Relaxed structures: I4/mmm TiGa3(112) on P63/mcm Ti5Si3(10-10)

3 cells of TiGa3(112) on 2 of Ti5Si3(10-10), with [1-10] along [0001]; the film is strained by −2.7% and −3.8% in the plane and +1.6% along its normal. The learned potential PET-MAD placed the film on the substrate, for up to three pairs of terminations. DFT then relaxed up to 6 Å on each side of the interface, with the rest of the substrate held and the rest of the film rigid, and the same atoms of each slab alone.

The interface (54 Ga, 24 Si and 58 Ti atoms), relaxed in r2SCAN+rVV10:
136
Lattice="5.1035 0 0 0 14.8799 0 0 0 38.4" pbc="T T F"
Si 1.265 2.916 6.694
Si 3.837 4.53 6.694
Si 1.265 10.356 6.694
Si 3.837 11.97 6.694
Ti 3.82 1.917 6.797
Ti 1.281 5.529 6.796
Ti 3.82 9.357 6.797
Ti 1.281 12.969 6.796
Ti 1.275 0.944 8.276
Ti 3.829 6.496 8.277
Ti 1.275 8.384 8.276
Ti 3.829 13.936 8.277
Ti 0 3.72 8.845
Ti 2.552 3.721 8.838
Ti 0 11.16 8.845
Ti 2.552 11.161 8.838
Si 3.826 1.449 9.227
Si 1.276 5.991 9.226
Si 3.826 8.889 9.227
Si 1.276 13.431 9.226
Si 1.278 2.254 10.602
Si 3.828 5.185 10.604
Si 1.278 9.694 10.602
Si 3.828 12.625 10.604
Ti 0 0 10.995
Ti 2.552 0 10.994
Ti 0 7.44 10.995
Ti 2.552 7.44 10.994
Ti 3.828 2.79 11.511
Ti 1.276 4.65 11.511
Ti 3.828 10.23 11.511
Ti 1.276 12.09 11.511
Si 3.834 0.785 13.111
Ti 1.278 1.837 13.103
Ti 3.835 5.6 13.13
Si 1.284 6.664 13.141
Si 3.837 8.256 13.146
Ti 3.821 12.98 13.149
Si 1.268 14.051 13.111
Ti 1.285 9.333 13.169
Ti 3.824 2.85 14.615
Ti 1.279 4.614 14.655
Ti 1.276 12.038 14.695
Ti 3.84 10.207 14.807
Ti 0.004 14.839 15.24
Ti 2.544 14.841 15.219
Ti 0.009 7.465 15.309
Ti 2.577 7.478 15.311
Si 1.277 2.254 15.607
Si 3.82 5.184 15.646
Si 1.284 9.715 15.748
Si 3.825 12.58 15.713
Si 3.816 1.484 16.789
Si 1.314 5.947 16.897
Si 1.293 13.371 16.899
Si 3.861 8.89 17.157
Ti 2.566 3.665 17.403
Ti 5.103 3.695 17.402
Ti 5.094 11.142 17.581
Ti 2.569 11.151 17.584
Ti 1.194 0.902 17.827
Ti 3.873 14.038 17.91
Ti 3.876 6.416 17.97
Ti 1.325 8.35 18.005
Ga 3.856 1.982 19.132
Ga 1.357 5.189 19.235
Ga 1.145 12.929 19.294
Ti 3.932 9.441 19.772
Ga 1.259 2.7 19.894
Ga 1.365 10.25 19.863
Ga 3.708 12.184 19.882
Ga 2.33 0.098 20.128
Ti 3.921 4.548 20.162
Ga 0.128 7.147 20.203
Ga 2.685 7.136 20.208
Ti 4.881 14.813 20.449
Ga 2.899 10.85 22.155
Ga 4.217 3.186 22.278
Ti 1.543 8.376 22.283
Ga 4.093 8.354 22.329
Ga 0.385 10.826 22.327
Ga 4.284 13.142 22.34
Ga 0.293 5.795 22.401
Ga 2.834 5.813 22.422
Ti 1.716 13.357 22.391
Ga 3.055 0.889 22.478
Ti 1.654 3.388 22.492
Ga 0.53 0.933 22.686
Ga 0.345 9.495 24.649
Ti 4.238 2.069 24.745
Ga 0.359 4.542 24.729
Ga 2.937 4.535 24.724
Ga 1.612 7.027 24.659
Ti 4.166 7.029 24.687
Ga 2.917 9.501 24.654
Ga 1.671 11.961 24.691
Ti 4.214 11.953 24.689
Ga 2.961 14.45 24.709
Ga 1.688 2.087 24.795
Ga 0.389 14.414 24.782
Ti 1.659 0.712 27.011
Ga 4.21 0.715 27.013
Ga 0.393 3.191 27.011
Ga 2.931 3.192 27.012
Ti 1.659 5.672 27.011
Ga 4.21 5.675 27.013
Ga 0.393 8.151 27.011
Ga 2.931 8.152 27.012
Ti 1.659 10.632 27.011
Ga 4.21 10.635 27.013
Ga 0.393 13.111 27.011
Ga 2.931 13.112 27.012
Ga 0.377 1.848 29.308
Ga 2.951 1.847 29.314
Ga 1.665 4.404 29.285
Ga 0.377 6.808 29.308
Ga 2.951 6.807 29.314
Ga 1.665 9.364 29.285
Ga 0.377 11.768 29.308
Ga 2.951 11.767 29.314
Ga 1.665 14.324 29.285
Ti 4.216 4.299 29.364
Ti 4.216 9.259 29.364
Ti 4.216 14.219 29.364
Ti 1.661 3.008 31.448
Ti 1.661 7.968 31.448
Ti 1.661 12.928 31.448
Ga 0.428 0.471 31.627
Ga 2.905 0.46 31.646
Ga 0.428 5.431 31.627
Ga 2.905 5.42 31.646
Ga 0.428 10.391 31.627
Ga 2.905 10.38 31.646
Ga 4.213 2.791 31.774
Ga 4.213 7.751 31.774
Ga 4.213 12.711 31.774

The strained slab of I4/mmm TiGa3(112) alone (54 Ga and 18 Ti atoms), relaxed in r2SCAN+rVV10:
72
Lattice="5.1035 0 0 0 14.8799 0 0 0 25.6" pbc="T T F"
Ga 1.697 4.8 6.778
Ga 1.697 9.757 6.776
Ga 1.697 14.719 6.777
Ga 0.387 2.249 7.016
Ga 3.005 2.251 7.014
Ga 0.388 7.21 7.015
Ga 3.005 7.211 7.013
Ga 0.388 12.169 7.015
Ga 3.005 12.17 7.014
Ti 4.249 4.699 7.202
Ti 4.248 9.659 7.2
Ti 4.248 14.619 7.201
Ga 0.432 0.877 9.348
Ga 2.96 0.877 9.347
Ti 1.695 3.391 9.297
Ga 0.432 5.838 9.349
Ga 2.96 5.838 9.347
Ti 1.696 8.351 9.299
Ga 0.432 10.797 9.348
Ga 2.959 10.797 9.347
Ti 1.696 13.311 9.298
Ga 4.247 3.285 9.373
Ga 4.247 8.245 9.373
Ga 4.247 13.205 9.373
Ga 1.696 2.056 11.649
Ga 1.696 7.016 11.65
Ga 1.696 11.976 11.65
Ti 4.248 2.036 11.683
Ga 0.409 4.523 11.655
Ga 2.982 4.523 11.655
Ti 4.248 6.997 11.683
Ga 0.409 9.483 11.655
Ga 2.982 9.483 11.655
Ti 4.248 11.956 11.683
Ga 0.409 14.443 11.655
Ga 2.982 14.443 11.655
Ti 1.695 0.696 13.953
Ga 4.245 0.698 13.955
Ga 0.428 3.175 13.953
Ga 2.966 3.176 13.954
Ti 1.695 5.656 13.953
Ga 4.245 5.658 13.955
Ga 0.428 8.135 13.953
Ga 2.966 8.136 13.954
Ti 1.695 10.616 13.953
Ga 4.245 10.618 13.955
Ga 0.428 13.095 13.953
Ga 2.966 13.096 13.954
Ga 0.412 1.832 16.25
Ga 1.7 4.388 16.227
Ga 0.412 6.792 16.25
Ga 1.7 9.348 16.227
Ga 0.412 11.752 16.25
Ga 1.7 14.308 16.227
Ga 2.986 1.831 16.256
Ti 4.251 4.283 16.306
Ga 2.986 6.791 16.256
Ti 4.251 9.243 16.306
Ga 2.986 11.751 16.256
Ti 4.251 14.203 16.306
Ti 1.696 2.992 18.39
Ti 1.696 7.952 18.39
Ti 1.696 12.912 18.39
Ga 2.94 0.444 18.588
Ga 0.463 0.455 18.569
Ga 0.463 5.415 18.569
Ga 2.94 5.403 18.588
Ga 0.463 10.375 18.569
Ga 2.94 10.363 18.588
Ga 4.249 2.775 18.716
Ga 4.249 7.735 18.716
Ga 4.249 12.695 18.716

The interface (54 Ga, 24 Si and 58 Ti atoms), relaxed in r2SCAN+rVV10:
136
Lattice="5.1035 0 0 0 14.8799 0 0 0 38.4" pbc="T T F"
Si 1.276 2.251 6.702
Si 3.826 5.204 6.701
Si 1.276 9.691 6.702
Si 3.826 12.644 6.701
Ti 0 0.006 7.07
Ti 2.55 0.009 7.073
Ti 0 7.446 7.07
Ti 2.55 7.449 7.073
Ti 1.278 4.681 7.544
Ti 1.278 12.121 7.544
Ti 3.833 2.777 7.56
Ti 3.833 10.217 7.56
Si 3.83 0.818 9.205
Ti 1.277 1.898 9.24
Ti 3.825 5.544 9.24
Si 1.274 6.625 9.203
Si 3.83 8.258 9.205
Ti 1.277 9.338 9.24
Ti 3.825 12.984 9.24
Si 1.274 14.065 9.203
Ti 3.826 2.793 10.819
Ti 1.274 4.647 10.817
Ti 3.826 10.233 10.819
Ti 1.274 12.087 10.817
Ti 0.001 0 11.347
Ti 2.552 0.001 11.346
Ti 0.001 7.44 11.347
Ti 2.552 7.441 11.346
Si 1.276 2.261 11.728
Si 3.828 5.179 11.728
Si 1.276 9.701 11.728
Si 3.828 12.619 11.728
Si 3.828 1.459 13.118
Si 1.276 5.981 13.118
Si 3.828 8.899 13.118
Si 1.276 13.421 13.118
Ti 2.55 3.725 13.536
Ti 5.102 3.721 13.502
Ti 2.55 11.153 13.513
Ti 5.102 11.159 13.487
Ti 1.268 0.932 14.032
Ti 3.83 6.507 14.041
Ti 1.273 8.373 14.026
Ti 3.833 13.94 14.025
Ti 3.797 1.848 15.631
Ti 1.286 5.615 15.626
Ti 3.816 9.263 15.608
Si 1.241 10.351 15.647
Si 3.865 11.944 15.637
Ti 1.3 13.009 15.6
Si 1.217 2.914 15.662
Si 3.871 4.526 15.675
Ti 1.252 8.446 17.313
Ti 3.813 13.877 17.287
Ti 1.255 0.996 17.38
Ti 3.871 6.356 17.46
Ti 2.559 3.664 17.759
Ti 2.531 11.198 17.756
Ti 5.088 11.152 17.825
Ti 0.004 3.703 17.88
Si 1.296 13.466 18.026
Si 3.764 1.378 18.078
Si 1.375 5.965 18.101
Si 3.74 8.878 18.076
Ga 5.089 14.824 19.775
Ga 1.295 2.421 19.908
Ga 3.826 12.434 19.887
Ga 0.093 9.739 20.018
Ga 5.008 5.203 20.09
Ga 1.315 7.486 20.137
Ti 2.532 14.852 20.05
Ga 3.803 2.641 20.187
Ti 2.49 4.971 20.227
Ga 3.787 7.442 20.197
Ti 2.612 9.867 20.228
Ga 1.284 12.234 20.185
Ga 1.266 1.14 22.295
Ga 3.851 1.119 22.348
Ti 5.094 3.646 22.347
Ga 2.572 13.511 22.335
Ti 0.016 13.555 22.262
Ga 2.526 3.564 22.416
Ti 5.09 8.593 22.431
Ga 3.859 11.082 22.375
Ga 1.25 6.108 22.453
Ga 3.808 6.087 22.514
Ga 2.544 8.57 22.475
Ga 1.28 11.04 22.466
Ga 0.001 2.268 24.666
Ti 2.553 2.269 24.691
Ga 1.27 4.749 24.712
Ga 3.81 4.744 24.716
Ti 2.542 7.244 24.737
Ga 5.095 7.258 24.73
Ga 1.273 9.733 24.73
Ga 3.822 9.751 24.707
Ti 2.551 12.22 24.686
Ga 5.101 12.245 24.674
Ga 1.291 14.685 24.661
Ga 3.819 14.679 24.677
Ga 2.548 0.944 26.992
Ti 5.101 0.941 26.99
Ga 1.269 3.421 26.991
Ga 3.834 3.42 26.99
Ga 2.548 5.904 26.992
Ti 5.101 5.901 26.99
Ga 1.269 8.381 26.991
Ga 3.834 8.38 26.99
Ga 2.548 10.864 26.992
Ti 5.101 10.861 26.99
Ga 1.269 13.341 26.991
Ga 3.834 13.34 26.99
Ga 1.289 2.076 29.293
Ga 3.818 2.077 29.287
Ti 2.554 4.528 29.343
Ga 0.003 4.633 29.264
Ga 1.289 7.036 29.293
Ga 3.818 7.037 29.287
Ti 2.554 9.488 29.343
Ga 0.003 9.593 29.264
Ga 1.289 11.996 29.293
Ga 3.818 11.997 29.287
Ti 2.554 14.448 29.343
Ga 0.003 14.553 29.264
Ti 5.103 3.237 31.427
Ti 5.103 8.197 31.427
Ti 5.103 13.157 31.427
Ga 1.243 0.689 31.625
Ga 3.869 0.7 31.606
Ga 1.243 5.649 31.625
Ga 3.869 5.66 31.606
Ga 1.243 10.609 31.625
Ga 3.869 10.62 31.606
Ga 2.551 3.02 31.753
Ga 2.551 7.98 31.753
Ga 2.551 12.94 31.753

The interface (54 Ga, 24 Si and 58 Ti atoms), relaxed in r2SCAN+rVV10:
136
Lattice="5.1035 0 0 0 14.8799 0 0 0 38.4" pbc="T T F"
Ti 1.276 1.011 6.731
Ti 3.826 6.434 6.731
Ti 1.276 8.451 6.731
Ti 3.826 13.874 6.731
Ti 0.002 3.72 7.159
Ti 2.549 3.722 7.156
Ti 0.002 11.16 7.159
Ti 2.549 11.162 7.156
Si 3.829 1.453 7.375
Si 1.275 5.988 7.379
Si 3.829 8.893 7.375
Si 1.275 13.428 7.379
Si 1.278 2.285 8.921
Si 3.829 5.155 8.92
Si 1.278 9.725 8.921
Si 3.829 12.595 8.92
Ti 0 0.001 9.219
Ti 2.552 0 9.217
Ti 0 7.441 9.219
Ti 2.552 7.44 9.217
Ti 3.828 2.781 9.802
Ti 1.276 4.658 9.802
Ti 3.828 10.221 9.802
Ti 1.276 12.098 9.802
Si 3.828 0.802 11.389
Ti 1.276 1.86 11.389
Ti 3.828 5.58 11.389
Si 1.276 6.638 11.389
Si 3.828 8.242 11.389
Ti 1.276 9.3 11.389
Ti 3.828 13.02 11.389
Si 1.276 14.078 11.389
Ti 3.77 2.784 12.979
Ti 1.245 4.638 12.978
Ti 3.847 10.226 13.008
Ti 1.298 12.069 12.966
Ti 2.547 0.013 13.513
Ti 5.099 7.439 13.514
Ti 5.097 14.873 13.526
Ti 2.556 7.446 13.552
Si 1.193 2.261 13.912
Si 3.795 5.15 13.876
Si 1.289 9.699 13.939
Si 3.853 12.62 13.932
Si 1.316 13.406 15.224
Si 3.819 1.463 15.27
Si 1.234 5.972 15.271
Si 3.898 8.901 15.32
Ti 2.464 3.69 15.655
Ti 2.622 11.162 15.722
Ti 5.006 3.743 15.752
Ti 0.068 11.155 15.766
Ti 3.796 6.471 16.081
Ti 1.247 0.916 16.195
Ti 1.361 8.331 16.261
Ti 3.874 13.983 16.253
Ti 1.359 12.886 17.645
Ti 3.604 1.91 17.749
Si 1.2 2.913 17.847
Si 3.555 4.59 17.812
Ti 1.028 5.527 17.779
Ti 4.069 9.415 17.831
Si 1.521 10.303 17.871
Si 3.829 12.055 17.872
Ga 3.044 7.043 18.459
Ga 0.145 14.852 18.586
Ti 2.805 13.907 19.763
Ga 5.065 4.042 19.894
Ti 1.883 8.917 19.979
Ga 1.562 1.433 20.081
Ti 2.523 3.881 20.107
Ga 1.272 11.674 20.059
Ga 4.487 8.282 20.193
Ga 3.87 11.084 20.154
Ga 4.072 1.497 20.276
Ga 1.283 6.362 20.289
Ga 4.05 5.149 22.218
Ga 2.856 7.521 22.188
Ga 2.677 12.547 22.202
Ga 4.017 0.036 22.323
Ga 1.426 0.053 22.348
Ti 0.214 2.617 22.314
Ga 2.752 2.593 22.418
Ga 1.48 5.053 22.445
Ga 1.433 10.029 22.418
Ti 0.115 12.463 22.364
Ti 0.314 7.554 22.543
Ga 3.998 10.018 22.52
Ga 0.166 1.246 24.645
Ga 4 3.763 24.623
Ti 2.719 6.253 24.644
Ti 2.71 11.21 24.637
Ti 2.719 1.242 24.662
Ga 1.464 3.719 24.701
Ga 0.168 6.18 24.713
Ga 1.464 8.716 24.725
Ga 3.997 8.684 24.711
Ga 0.163 11.194 24.7
Ga 1.449 13.646 24.663
Ga 3.98 13.651 24.67
Ga 1.442 2.396 26.974
Ga 4.008 2.395 26.973
Ti 0.171 4.877 26.974
Ga 2.722 4.879 26.975
Ga 1.442 7.356 26.974
Ga 4.008 7.355 26.973
Ti 0.171 9.836 26.974
Ga 2.722 9.839 26.975
Ga 1.442 12.316 26.974
Ga 4.008 12.315 26.973
Ti 0.171 14.796 26.974
Ga 2.722 14.799 26.975
Ga 0.176 3.608 29.247
Ga 0.176 8.568 29.247
Ga 0.176 13.528 29.247
Ga 1.462 1.051 29.277
Ga 3.991 1.052 29.27
Ti 2.727 3.503 29.327
Ga 1.462 6.011 29.277
Ga 3.991 6.012 29.27
Ti 2.727 8.463 29.327
Ga 1.462 10.971 29.277
Ga 3.991 10.972 29.27
Ti 2.727 13.423 29.327
Ti 0.173 2.212 31.411
Ti 0.173 7.172 31.411
Ti 0.173 12.132 31.411
Ga 1.417 4.624 31.608
Ga 4.043 4.635 31.589
Ga 1.417 9.584 31.608
Ga 4.043 9.595 31.589
Ga 1.417 14.544 31.608
Ga 4.043 14.555 31.589
Ga 2.725 1.996 31.737
Ga 2.725 6.955 31.737
Ga 2.725 11.915 31.737
